Relaxed structures from a DFT study of Fe on Mo's site in free-standing monolayer 2H-MoTe2

They can include metastable forms and reference structures, such as a clean host or a free molecule. Learned potentials proposed many of the starting structures, and made any amorphous part.

A slab (FeMo35Te72, charge -1, net moment 5 μB), relaxed in r2SCAN+rVV10:
108
Lattice="21.2375 0 0 -10.6187 18.3922 0 0 0 20" pbc="T T F"
Te -1.755 5.166 8.122
Te 5.24 17.332 8.127
Te 3.556 2.043 8.207
Te 7.091 2.046 8.206
Te 10.623 2.046 8.202
Te 14.162 2.033 8.207
Te 1.764 5.129 8.179
Te 5.306 5.117 8.216
Te 8.854 5.116 8.207
Te 12.401 5.11 8.216
Te 15.946 5.11 8.209
Te -3.539 8.179 8.214
Te 0.007 8.18 8.218
Te 3.544 8.181 8.202
Te 7.084 8.183 8.205
Te 10.623 8.184 8.207
Te 14.161 8.181 8.201
Te -5.301 11.241 8.201
Te -1.767 11.241 8.199
Te 1.765 11.241 8.2
Te 5.303 11.237 8.2
Te 8.846 11.258 8.216
Te 12.392 11.25 8.208
Te -7.061 14.301 8.202
Te -3.529 14.3 8.206
Te -0.002 14.299 8.2
Te 3.529 14.294 8.215
Te 7.054 14.305 8.194
Te 10.622 14.329 8.209
Te -8.767 17.352 8.173
Te -5.274 17.364 8.193
Te -1.761 17.366 8.2
Te 1.758 17.366 8.211
Te -0.003 1.971 8.341
Te 17.725 2.02 8.272
Te 8.829 17.396 8.286
Mo 10.611 0.005 9.999
Mo 1.834 3.145 10
Mo 5.324 3.065 9.999
Mo 8.86 3.07 9.999
Mo 12.391 3.052 10
Mo 15.905 3.077 10.001
Mo -1.769 3.271 10.001
Mo -3.498 6.124 10
Mo -0.014 6.118 10
Mo 3.518 6.147 9.999
Mo 7.084 6.142 9.999
Mo 10.623 6.139 9.999
Mo 14.178 6.146 10
Mo -5.315 9.204 9.999
Mo -1.769 9.21 9.999
Mo 1.783 9.208 9.999
Mo 5.311 9.199 9.999
Mo 8.851 9.204 9.999
Mo 12.395 9.201 9.999
Mo 3.532 12.245 10
Mo -7.061 12.259 9.999
Mo -3.53 12.256 9.999
Mo -0.002 12.26 9.999
Mo 7.051 12.267 10
Mo 10.627 12.278 10
Mo -8.816 15.309 10
Mo -5.291 15.327 9.999
Mo -1.759 15.324 9.999
Mo 1.753 15.318 10
Mo 5.291 15.346 10.001
Mo 8.81 15.269 10.002
Fe -10.417 18.306 10
Mo 6.884 18.281 10.002
Mo -7.003 18.39 9.999
Mo -3.516 18.386 9.999
Mo 3.542 18.367 10.001
Te -0.003 1.972 11.66
Te 17.725 2.021 11.73
Te 8.826 17.394 11.721
Te 3.557 2.043 11.792
Te 7.091 2.046 11.791
Te 10.622 2.046 11.797
Te 14.161 2.033 11.794
Te 1.765 5.129 11.82
Te 5.306 5.116 11.782
Te 8.853 5.116 11.791
Te 12.4 5.11 11.783
Te 15.945 5.112 11.791
Te -3.539 8.18 11.785
Te 0.007 8.181 11.78
Te 3.544 8.181 11.796
Te 7.084 8.182 11.794
Te 10.623 8.183 11.792
Te 14.161 8.181 11.797
Te -5.301 11.241 11.797
Te -1.767 11.241 11.799
Te 1.765 11.24 11.799
Te 5.302 11.236 11.799
Te 12.393 11.25 11.79
Te 8.847 11.257 11.784
Te -7.06 14.301 11.797
Te -3.529 14.3 11.792
Te -0.003 14.298 11.799
Te 3.528 14.293 11.785
Te 7.054 14.303 11.809
Te 10.624 14.328 11.792
Te -8.768 17.353 11.826
Te -5.274 17.364 11.805
Te -1.762 17.366 11.798
Te 1.756 17.366 11.789
Te -1.754 5.167 11.878
Te 5.239 17.332 11.876

A slab (FeMo35Te72, charge -1, net moment 3 μB), relaxed in HSE06:
108
Lattice="21.0747 0 0 -10.5374 18.2512 0 0 0 20" pbc="T T F"
Te -1.752 5.157 8.128
Te 5.195 17.19 8.128
Te 3.518 2.029 8.223
Te 7.028 2.02 8.222
Te 10.536 2.028 8.207
Te 14.052 2.015 8.217
Te 1.745 5.113 8.184
Te 5.258 5.076 8.222
Te 8.778 5.069 8.216
Te 12.3 5.066 8.225
Te 15.818 5.074 8.216
Te -3.517 8.127 8.221
Te 0.002 8.134 8.222
Te 3.512 8.124 8.21
Te 7.023 8.112 8.211
Te 10.536 8.114 8.216
Te 14.049 8.112 8.207
Te -5.26 11.149 8.209
Te 5.258 11.147 8.209
Te -1.754 11.16 8.205
Te 1.748 11.158 8.207
Te 8.77 11.159 8.222
Te 12.302 11.155 8.222
Te -6.984 14.173 8.179
Te -3.501 14.189 8.222
Te -0.004 14.19 8.204
Te 3.494 14.182 8.222
Te 6.981 14.183 8.183
Te 10.539 14.19 8.223
Te -5.229 17.213 8.179
Te -1.748 17.232 8.209
Te 1.74 17.233 8.22
Te -0.02 2.014 8.341
Te 17.591 2.011 8.28
Te -8.741 17.215 8.26
Te 8.784 17.263 8.341
Mo 10.527 0.007 10
Mo 5.277 3.046 10
Mo 8.79 3.038 10
Mo 12.29 3.023 10
Mo 15.781 3.057 10
Mo 1.807 3.151 10
Mo -1.765 3.276 10
Mo -3.484 6.094 10
Mo -0.021 6.099 10
Mo 3.489 6.108 10
Mo 7.021 6.091 10
Mo 10.535 6.085 10
Mo 14.065 6.096 10
Mo -1.758 9.149 10
Mo 1.765 9.144 10
Mo 5.268 9.126 10
Mo 8.773 9.125 10
Mo 12.301 9.12 10
Mo 15.794 9.131 10
Mo -6.997 12.171 10
Mo -3.503 12.154 10
Mo -0.005 12.17 10
Mo 3.5 12.15 10
Mo 6.991 12.175 10
Mo 10.538 12.158 10
Mo -8.702 15.113 10
Mo 8.711 15.111 9.999
Mo -5.263 15.206 10
Mo -1.74 15.208 10
Mo 1.734 15.199 10
Mo 5.245 15.22 10
Mo 6.817 18.142 10
Fe -10.392 18.17 10
Mo -6.902 18.231 10
Mo -3.501 18.224 10
Mo 3.518 18.22 10
Te -0.02 2.013 11.66
Te 17.591 2.011 11.72
Te -8.741 17.214 11.74
Te 8.784 17.262 11.658
Te 3.518 2.029 11.778
Te 7.028 2.02 11.778
Te 10.536 2.028 11.793
Te 14.052 2.014 11.784
Te 1.745 5.113 11.816
Te 5.258 5.076 11.778
Te 8.778 5.07 11.784
Te 12.3 5.066 11.776
Te 15.818 5.074 11.784
Te -3.517 8.127 11.78
Te 0.002 8.135 11.778
Te 3.512 8.124 11.79
Te 7.023 8.113 11.789
Te 10.536 8.114 11.784
Te 14.049 8.112 11.794
Te -5.26 11.149 11.792
Te 5.258 11.147 11.79
Te -1.754 11.16 11.796
Te 1.748 11.158 11.793
Te 8.77 11.159 11.778
Te 12.301 11.155 11.778
Te -6.984 14.173 11.821
Te -3.501 14.189 11.778
Te -0.004 14.19 11.796
Te 3.494 14.182 11.777
Te 6.981 14.183 11.816
Te 10.539 14.191 11.777
Te -5.229 17.213 11.821
Te -1.748 17.232 11.791
Te 1.741 17.233 11.78
Te -1.752 5.157 11.872
Te 5.196 17.189 11.872

A slab (FeMo35Te72, charge -1, net moment 1 μB), relaxed in HSE06:
108
Lattice="21.0747 0 0 -10.5374 18.2512 0 0 0 20" pbc="T T F"
Te -5.201 17.2 8.144
Te 3.522 2.034 8.238
Te 7.031 2.014 8.223
Te 10.54 2.027 8.208
Te 14.047 2.017 8.219
Te 17.556 2.024 8.233
Te -1.747 5.114 8.162
Te 1.749 5.127 8.152
Te 5.259 5.082 8.223
Te 8.778 5.067 8.219
Te 12.299 5.068 8.219
Te 15.819 5.077 8.224
Te -3.515 8.124 8.213
Te -0.002 8.124 8.229
Te 3.514 8.126 8.212
Te 7.026 8.114 8.209
Te 10.538 8.114 8.218
Te 14.049 8.114 8.208
Te 5.258 11.146 8.211
Te -5.263 11.15 8.212
Te -1.753 11.157 8.204
Te 1.749 11.156 8.206
Te 8.775 11.157 8.217
Te 12.299 11.162 8.222
Te -6.991 14.186 8.182
Te -3.502 14.187 8.227
Te 0 14.187 8.206
Te 3.496 14.184 8.22
Te 6.982 14.171 8.186
Te 10.536 14.205 8.229
Te -1.737 17.23 8.21
Te 1.744 17.229 8.212
Te 5.211 17.203 8.165
Te 8.719 17.21 8.258
Te -8.749 17.257 8.322
Te 0.012 1.945 8.379
Mo 10.54 0.003 10
Mo 8.792 3.032 10
Mo 12.29 3.032 10
Mo 15.789 3.046 10
Mo 5.292 3.055 10
Mo -1.806 3.182 10
Mo 1.807 3.213 10
Mo -3.481 6.105 10
Mo 0.003 6.079 10
Mo 3.48 6.108 10
Mo 7.022 6.098 10
Mo 10.538 6.084 10
Mo 14.055 6.097 10
Mo -1.767 9.147 10
Mo 1.765 9.145 10
Mo 5.273 9.126 10
Mo 8.776 9.128 10
Mo 12.302 9.126 10
Mo 15.799 9.127 10
Mo -7.002 12.182 10
Mo -3.503 12.151 10
Mo -0.002 12.166 10
Mo 3.5 12.154 10
Mo 7.003 12.166 10
Mo 10.531 12.167 10
Mo -8.708 15.135 10
Mo 8.7 15.135 10
Mo -5.267 15.216 10
Mo -1.736 15.206 10
Mo 1.739 15.202 10
Mo 5.255 15.202 10
Fe 10.441 18.023 10
Mo -6.811 18.215 10
Mo -3.499 18.211 10
Mo 3.501 18.221 10
Mo 6.864 18.211 10
Te 0.011 1.945 11.621
Te 8.719 17.21 11.743
Te -8.749 17.258 11.678
Te 3.522 2.034 11.762
Te 7.031 2.014 11.777
Te 10.54 2.027 11.792
Te 14.047 2.017 11.782
Te 17.556 2.024 11.767
Te -1.747 5.114 11.838
Te 1.749 5.127 11.848
Te 5.259 5.082 11.777
Te 8.778 5.067 11.781
Te 12.299 5.068 11.781
Te 15.819 5.077 11.776
Te -3.515 8.124 11.787
Te -0.002 8.124 11.771
Te 3.514 8.126 11.788
Te 7.026 8.114 11.791
Te 10.538 8.114 11.782
Te 14.049 8.114 11.792
Te 5.258 11.146 11.789
Te -5.263 11.15 11.788
Te -1.753 11.157 11.796
Te 1.749 11.156 11.794
Te 8.775 11.157 11.783
Te 12.299 11.162 11.778
Te -6.991 14.186 11.818
Te -3.502 14.187 11.773
Te 0 14.187 11.794
Te 3.496 14.184 11.78
Te 6.982 14.171 11.814
Te 10.536 14.205 11.771
Te -1.737 17.23 11.79
Te 1.744 17.229 11.788
Te 5.211 17.203 11.835
Te -5.201 17.2 11.856

A slab (FeMo35Te72, charge -1, net moment 5 μB), relaxed in HSE06:
108
Lattice="21.0747 0 0 -10.5374 18.2512 0 0 0 20" pbc="T T F"
Te -1.749 5.143 8.121
Te 5.189 17.196 8.126
Te 3.518 2.016 8.228
Te 7.032 2.025 8.215
Te 10.534 2.03 8.208
Te 14.044 2.018 8.213
Te 1.742 5.095 8.181
Te 5.257 5.073 8.225
Te 8.778 5.074 8.216
Te 12.299 5.071 8.225
Te 15.816 5.078 8.216
Te -3.516 8.121 8.221
Te 0.006 8.123 8.226
Te 3.515 8.119 8.211
Te 7.026 8.118 8.211
Te 10.536 8.12 8.215
Te 14.047 8.12 8.208
Te -5.257 11.151 8.208
Te -1.751 11.155 8.206
Te 1.753 11.155 8.207
Te 5.264 11.152 8.21
Te 8.777 11.171 8.223
Te 12.297 11.161 8.216
Te -6.993 14.177 8.208
Te -3.494 14.185 8.213
Te 0 14.187 8.207
Te 3.499 14.183 8.221
Te 6.997 14.2 8.199
Te 10.545 14.219 8.224
Te -8.665 17.19 8.151
Te -5.216 17.22 8.194
Te -1.743 17.229 8.208
Te 1.741 17.233 8.22
Te -0.031 1.968 8.346
Te 17.575 2.014 8.286
Te 8.755 17.278 8.296
Mo 10.529 0.006 10
Mo 5.283 3.038 10
Mo 8.786 3.043 10
Mo 12.287 3.027 10
Mo 1.799 3.136 10
Mo 15.764 3.062 10
Mo -1.769 3.275 10
Mo -3.478 6.085 10
Mo -0.02 6.078 10
Mo 3.483 6.099 10
Mo 7.021 6.095 10
Mo 10.534 6.092 10
Mo 14.063 6.103 10
Mo -1.758 9.142 10
Mo 1.769 9.14 10
Mo 5.271 9.127 10
Mo 8.778 9.133 10
Mo 12.296 9.129 10
Mo 15.797 9.132 10
Mo -7.002 12.156 10
Mo -3.5 12.158 10
Mo 0 12.166 10
Mo 3.504 12.152 10
Mo 6.999 12.179 10.001
Mo 10.546 12.179 10.001
Mo -8.725 15.184 10.001
Mo -5.24 15.201 10
Mo -1.742 15.203 10
Mo 1.74 15.198 10
Mo 5.242 15.229 10.001
Mo 8.734 15.161 10.001
Fe -10.334 18.083 10.002
Mo 6.81 18.137 10.001
Mo -6.928 18.214 10.001
Mo -3.484 18.238 10
Mo 3.514 18.227 10
Te -0.03 1.968 11.655
Te 17.575 2.015 11.715
Te 8.755 17.278 11.705
Te 3.518 2.016 11.773
Te 7.032 2.025 11.786
Te 10.534 2.03 11.792
Te 14.043 2.018 11.788
Te 1.742 5.096 11.819
Te 5.257 5.073 11.775
Te 8.777 5.074 11.784
Te 12.299 5.071 11.775
Te 15.816 5.079 11.784
Te -3.516 8.121 11.779
Te 0.006 8.123 11.774
Te 3.515 8.119 11.789
Te 7.026 8.118 11.789
Te 10.536 8.12 11.785
Te 14.047 8.12 11.792
Te -5.257 11.151 11.792
Te -1.751 11.155 11.794
Te 1.752 11.155 11.793
Te 5.263 11.151 11.79
Te 8.777 11.171 11.778
Te 12.298 11.161 11.785
Te -6.993 14.177 11.793
Te -3.494 14.185 11.787
Te -0.001 14.187 11.794
Te 3.498 14.182 11.78
Te 6.996 14.199 11.803
Te 10.545 14.219 11.777
Te -5.216 17.22 11.807
Te -1.744 17.229 11.792
Te 1.741 17.233 11.781
Te -1.749 5.143 11.879
Te -8.664 17.189 11.851
Te 5.189 17.196 11.875

A slab (FeMo35Te72, charge -1, net moment 1 μB), relaxed in HSE06:
108
Lattice="21.0747 0 0 -10.5374 18.2512 0 0 0 20" pbc="T T F"
Te -1.759 5.147 8.142
Te 3.505 2.022 8.227
Te 7.025 2.019 8.217
Te 10.533 2.026 8.209
Te 14.044 2.012 8.222
Te 17.551 2.031 8.238
Te 1.746 5.102 8.182
Te 5.258 5.07 8.223
Te 8.778 5.068 8.217
Te 12.296 5.066 8.219
Te 15.813 5.081 8.223
Te -3.517 8.13 8.21
Te 0.001 8.124 8.227
Te 3.511 8.117 8.211
Te 7.022 8.109 8.207
Te 10.535 8.116 8.22
Te 14.048 8.113 8.207
Te -5.257 11.145 8.212
Te 5.258 11.144 8.213
Te -1.75 11.156 8.206
Te 1.751 11.154 8.204
Te 8.768 11.16 8.224
Te 12.303 11.155 8.218
Te -6.967 14.16 8.164
Te -3.495 14.186 8.219
Te 0 14.186 8.206
Te 3.502 14.187 8.228
Te 6.98 14.181 8.162
Te 10.543 14.192 8.235
Te -5.229 17.211 8.188
Te -1.746 17.23 8.211
Te 1.743 17.23 8.212
Te 5.222 17.201 8.152
Te -0.035 2.047 8.321
Te -8.729 17.196 8.257
Te 8.848 17.288 8.379
Fe 0.247 0.036 10
Mo 10.534 0.001 10
Mo 5.272 3.036 10
Mo 8.78 3.035 10
Mo 12.282 3.031 10
Mo 1.785 3.141 10
Mo 15.782 3.054 10
Mo -1.834 3.247 10
Mo -3.485 6.114 10
Mo -0.008 6.081 10
Mo 3.487 6.095 10
Mo 7.02 6.089 10
Mo 10.536 6.082 10
Mo 14.051 6.097 10
Mo -1.766 9.143 10
Mo 1.766 9.142 10
Mo 5.27 9.116 10
Mo 8.766 9.123 10
Mo 12.303 9.126 10
Mo 15.801 9.124 10
Mo 3.498 12.147 10
Mo 10.541 12.149 10
Mo -6.996 12.171 10
Mo -3.499 12.155 10
Mo 0.001 12.164 10
Mo 6.991 12.183 10
Mo -8.664 15.089 10
Mo 8.681 15.096 10
Mo -5.257 15.198 10
Mo -1.74 15.204 10
Mo 1.735 15.205 10
Mo 5.27 15.213 10
Mo -6.924 18.22 10
Mo -3.501 18.231 10
Mo 3.507 18.21 10
Mo 6.852 18.208 10
Te 8.848 17.289 11.62
Te -0.036 2.047 11.679
Te -8.729 17.196 11.743
Te 3.505 2.022 11.773
Te 7.025 2.019 11.783
Te 10.533 2.026 11.79
Te 14.044 2.012 11.778
Te 17.551 2.031 11.762
Te 1.746 5.102 11.818
Te 5.258 5.07 11.777
Te 8.777 5.068 11.783
Te 12.296 5.066 11.781
Te 15.813 5.081 11.777
Te -3.517 8.13 11.79
Te 0.001 8.124 11.773
Te 3.511 8.117 11.789
Te 7.022 8.109 11.792
Te 10.535 8.116 11.78
Te 14.048 8.113 11.793
Te -5.257 11.145 11.788
Te 5.258 11.144 11.787
Te -1.75 11.156 11.794
Te 1.751 11.154 11.796
Te 8.768 11.16 11.776
Te 12.303 11.155 11.782
Te -6.967 14.16 11.836
Te -3.495 14.186 11.78
Te 0 14.186 11.794
Te 3.502 14.187 11.772
Te 6.98 14.181 11.838
Te 10.543 14.192 11.765
Te -5.229 17.211 11.812
Te -1.746 17.23 11.789
Te 1.743 17.23 11.788
Te 5.223 17.201 11.848
Te -1.759 5.147 11.858

A slab (FeMo35Te72, charge -2, net moment 4 μB), relaxed in r2SCAN+rVV10:
108
Lattice="21.2375 0 0 -10.6187 18.3922 0 0 0 20" pbc="T T F"
Te 7.086 2.036 8.216
Te 10.626 2.04 8.208
Te 14.165 2.032 8.215
Te 17.709 2.03 8.212
Te 3.553 2.053 8.21
Te -1.759 5.127 8.182
Te 1.773 5.142 8.174
Te 5.306 5.119 8.216
Te 8.852 5.11 8.211
Te 12.398 5.108 8.211
Te 15.945 5.107 8.218
Te -3.536 8.181 8.205
Te 0 8.178 8.218
Te 3.538 8.186 8.204
Te 7.079 8.182 8.208
Te 10.623 8.182 8.211
Te 14.164 8.177 8.207
Te -5.303 11.24 8.205
Te -1.768 11.241 8.201
Te 1.762 11.241 8.202
Te 5.294 11.236 8.201
Te 8.841 11.25 8.215
Te 12.395 11.254 8.217
Te -7.059 14.306 8.18
Te -3.538 14.304 8.218
Te -0.003 14.298 8.202
Te 3.529 14.299 8.215
Te 7.048 14.286 8.186
Te 10.611 14.318 8.211
Te 8.802 17.34 8.246
Te -5.282 17.357 8.173
Te -1.762 17.364 8.204
Te 1.759 17.359 8.201
Te 5.279 17.353 8.186
Te 0.025 2.033 8.295
Te -8.856 17.4 8.301
Fe 0.039 0.025 10.001
Mo 3.666 0.01 10
Mo -1.813 3.143 10.001
Mo 5.32 3.072 10
Mo 8.86 3.062 10
Mo 12.392 3.062 10.001
Mo 15.937 3.059 10.001
Mo 1.842 3.172 10.001
Mo -3.512 6.148 10.001
Mo 0.007 6.125 10.001
Mo 7.082 6.142 10
Mo 10.625 6.134 10
Mo 14.167 6.137 10.001
Mo 3.521 6.157 10
Mo -5.304 9.2 10
Mo -1.775 9.209 10
Mo 1.774 9.209 10.001
Mo 5.303 9.201 10.001
Mo 8.848 9.2 10.001
Mo 12.399 9.2 10
Mo 3.526 12.249 10.001
Mo -7.051 12.278 10
Mo -3.532 12.251 10
Mo -0.004 12.26 10
Mo 7.041 12.255 10.001
Mo 10.617 12.271 10.001
Mo -8.805 15.247 10
Mo 8.79 15.236 10.002
Mo -5.313 15.337 10
Mo -1.757 15.325 10
Mo 1.752 15.322 10.001
Mo 5.301 15.322 10.002
Mo -3.529 18.363 10
Mo 0.001 18.385 10
Mo 3.516 18.362 10.001
Mo 6.975 18.385 10.002
Te 0.025 2.032 11.707
Te -8.856 17.4 11.699
Te 7.085 2.036 11.784
Te 10.625 2.04 11.793
Te 14.165 2.032 11.786
Te 17.709 2.03 11.791
Te 3.554 2.052 11.79
Te -1.759 5.127 11.82
Te 1.773 5.142 11.827
Te 5.306 5.119 11.785
Te 8.852 5.11 11.789
Te 12.398 5.109 11.79
Te 15.945 5.108 11.784
Te -3.536 8.181 11.796
Te 0 8.178 11.783
Te 3.538 8.186 11.797
Te 7.079 8.181 11.793
Te 10.623 8.182 11.79
Te 14.164 8.178 11.794
Te -5.303 11.24 11.796
Te -1.768 11.241 11.799
Te 1.761 11.241 11.799
Te 5.294 11.236 11.801
Te 8.842 11.25 11.786
Te 12.396 11.254 11.784
Te -7.059 14.306 11.82
Te -3.538 14.304 11.782
Te -0.004 14.298 11.799
Te 3.528 14.299 11.787
Te 7.048 14.285 11.817
Te 10.612 14.318 11.791
Te 8.802 17.34 11.758
Te -5.282 17.357 11.827
Te -1.762 17.364 11.797
Te 1.759 17.359 11.801
Te 5.279 17.353 11.817

A slab (FeMo35Te72, charge -2, net moment 2 μB), relaxed in r2SCAN+rVV10:
108
Lattice="21.2375 0 0 -10.6187 18.3922 0 0 0 20" pbc="T T F"
Te -1.764 5.167 8.145
Te 5.255 17.334 8.142
Te 3.551 2.043 8.198
Te 7.083 2.033 8.217
Te 10.621 2.039 8.206
Te 14.164 2.022 8.222
Te 17.706 2.041 8.226
Te 1.763 5.127 8.181
Te 5.3 5.113 8.218
Te 8.849 5.109 8.211
Te 12.398 5.105 8.213
Te 15.947 5.114 8.219
Te -3.538 8.192 8.205
Te 0.003 8.183 8.222
Te 3.539 8.182 8.204
Te 7.078 8.178 8.207
Te 10.621 8.18 8.211
Te 14.163 8.177 8.207
Te -5.298 11.239 8.201
Te -1.765 11.245 8.2
Te 1.764 11.242 8.199
Te 5.3 11.237 8.203
Te 12.398 11.248 8.216
Te 8.841 11.254 8.22
Te -7.048 14.292 8.18
Te -3.532 14.301 8.216
Te -0.003 14.296 8.199
Te 3.531 14.298 8.224
Te 7.052 14.303 8.175
Te 10.626 14.309 8.202
Te -5.276 17.354 8.178
Te -1.761 17.36 8.201
Te 1.752 17.358 8.203
Te -8.835 17.376 8.292
Te -0.016 1.997 8.358
Te 8.879 17.423 8.377
Mo 3.662 0.012 9.999
Mo 1.852 3.146 9.999
Mo 5.311 3.062 10
Mo 8.857 3.061 10
Mo 12.385 3.056 10
Mo 15.927 3.068 10
Mo -1.831 3.24 9.999
Mo -0.01 6.123 10
Mo 7.079 6.138 10
Mo 10.623 6.132 10.001
Mo 14.166 6.14 10.001
Mo -3.5 6.161 10
Mo 3.514 6.152 10
Mo -5.307 9.206 10
Mo -1.775 9.217 10
Mo 1.78 9.213 10
Mo 5.307 9.199 10
Mo 8.844 9.198 10.001
Mo 12.396 9.197 10
Mo 3.528 12.242 10
Mo -7.045 12.269 10
Mo -3.53 12.251 10
Mo -0.001 12.261 10
Mo 7.043 12.277 10
Mo 10.624 12.271 10
Mo -8.793 15.236 9.999
Mo 8.804 15.215 10
Mo -5.307 15.329 10
Mo -1.754 15.322 10
Mo 1.745 15.321 10
Mo 5.308 15.34 10
Fe -10.487 18.339 9.999
Mo 3.527 18.335 10
Mo -3.524 18.359 10
Mo -0.006 18.385 10
Mo 6.878 18.362 10
Te -0.016 1.997 11.64
Te 8.879 17.422 11.622
Te -8.835 17.375 11.706
Te 3.551 2.043 11.8
Te 7.083 2.033 11.783
Te 10.621 2.039 11.794
Te 14.164 2.022 11.778
Te 17.707 2.04 11.773
Te 1.763 5.127 11.818
Te 5.3 5.113 11.781
Te 8.849 5.108 11.789
Te 12.398 5.105 11.788
Te 15.947 5.114 11.781
Te -3.538 8.192 11.795
Te 0.003 8.182 11.778
Te 3.539 8.182 11.796
Te 7.078 8.178 11.794
Te 10.621 8.18 11.79
Te 14.163 8.177 11.794
Te -5.298 11.24 11.799
Te -1.765 11.245 11.8
Te 1.764 11.241 11.801
Te 5.301 11.237 11.798
Te 12.398 11.249 11.784
Te 8.841 11.254 11.781
Te -7.049 14.293 11.819
Te -3.532 14.301 11.784
Te -0.003 14.296 11.801
Te 3.531 14.298 11.777
Te 7.053 14.303 11.824
Te 10.626 14.31 11.797
Te -5.277 17.354 11.82
Te -1.761 17.36 11.799
Te 1.752 17.358 11.798
Te -1.763 5.167 11.854
Te 5.255 17.334 11.858

A slab (FeMo35Te72, charge -2, net moment 6 μB), relaxed in r2SCAN+rVV10:
108
Lattice="21.2375 0 0 -10.6187 18.3922 0 0 0 20" pbc="T T F"
Te -1.763 5.184 8.133
Te 5.249 17.33 8.134
Te 3.531 2.038 8.214
Te 7.08 2.04 8.211
Te 10.623 2.041 8.206
Te 14.174 2.029 8.21
Te 1.768 5.143 8.19
Te 5.299 5.112 8.217
Te 8.85 5.109 8.21
Te 12.402 5.103 8.217
Te 15.95 5.106 8.21
Te -3.538 8.189 8.211
Te 0.005 8.193 8.215
Te 3.539 8.19 8.199
Te 7.078 8.177 8.209
Te 10.621 8.177 8.21
Te 14.164 8.175 8.206
Te -5.299 11.24 8.202
Te -1.767 11.247 8.2
Te 1.763 11.245 8.201
Te 5.297 11.235 8.2
Te 12.394 11.244 8.211
Te 8.843 11.251 8.217
Te -7.056 14.29 8.196
Te -3.53 14.301 8.209
Te -0.003 14.301 8.201
Te 3.527 14.294 8.215
Te 7.048 14.292 8.188
Te 10.621 14.32 8.217
Te -8.772 17.329 8.161
Te -5.284 17.361 8.198
Te -1.763 17.364 8.201
Te 1.759 17.364 8.21
Te 17.754 2.013 8.277
Te -0.003 2.064 8.26
Te 8.832 17.365 8.262
Mo 10.612 -0.001 10
Mo 12.395 3.048 10
Mo 5.312 3.061 10
Mo 8.856 3.064 10
Mo 15.921 3.071 10
Mo 1.815 3.153 10
Mo -1.749 3.278 10
Mo -3.512 6.147 10
Mo -0.018 6.146 10
Mo 7.08 6.134 10
Mo 10.622 6.13 10
Mo 14.179 6.137 10
Mo 3.527 6.168 10
Mo -5.311 9.205 10
Mo -1.768 9.218 10
Mo 1.779 9.215 10
Mo 5.303 9.201 10
Mo 8.847 9.197 10
Mo 12.396 9.194 10
Mo 3.529 12.247 10
Mo -7.055 12.252 10
Mo -3.53 12.257 10
Mo -0.004 12.265 10
Mo 7.042 12.257 10
Mo 10.625 12.264 10.001
Mo 8.792 15.246 10.001
Mo -8.798 15.283 10.001
Mo -5.294 15.319 10.001
Mo -1.76 15.324 10
Mo 1.753 15.317 10
Mo 5.289 15.336 10
Fe -10.43 18.283 10.001
Mo 6.905 18.271 10
Mo -7.015 18.378 10
Mo -3.517 18.379 10
Mo 3.54 18.362 10
Te 17.755 2.013 11.724
Te -0.003 2.064 11.74
Te 8.828 17.363 11.742
Te 3.531 2.038 11.786
Te 7.08 2.04 11.79
Te 10.623 2.041 11.795
Te 14.174 2.029 11.791
Te 1.767 5.143 11.81
Te 5.299 5.112 11.783
Te 8.85 5.109 11.791
Te 12.402 5.103 11.783
Te 15.95 5.106 11.791
Te -3.538 8.189 11.79
Te 0.005 8.193 11.786
Te 3.539 8.189 11.801
Te 7.078 8.177 11.791
Te 10.621 8.177 11.79
Te 14.164 8.175 11.795
Te -5.299 11.24 11.799
Te -1.767 11.247 11.8
Te 1.762 11.245 11.799
Te 5.297 11.235 11.801
Te 12.394 11.244 11.79
Te 8.843 11.251 11.784
Te -7.056 14.29 11.805
Te -3.53 14.301 11.792
Te -0.003 14.301 11.8
Te 3.527 14.294 11.786
Te 7.049 14.292 11.812
Te 10.621 14.32 11.784
Te -8.773 17.329 11.839
Te -5.284 17.362 11.803
Te -1.763 17.364 11.799
Te 1.759 17.364 11.79
Te -1.763 5.184 11.867
Te 5.249 17.33 11.867
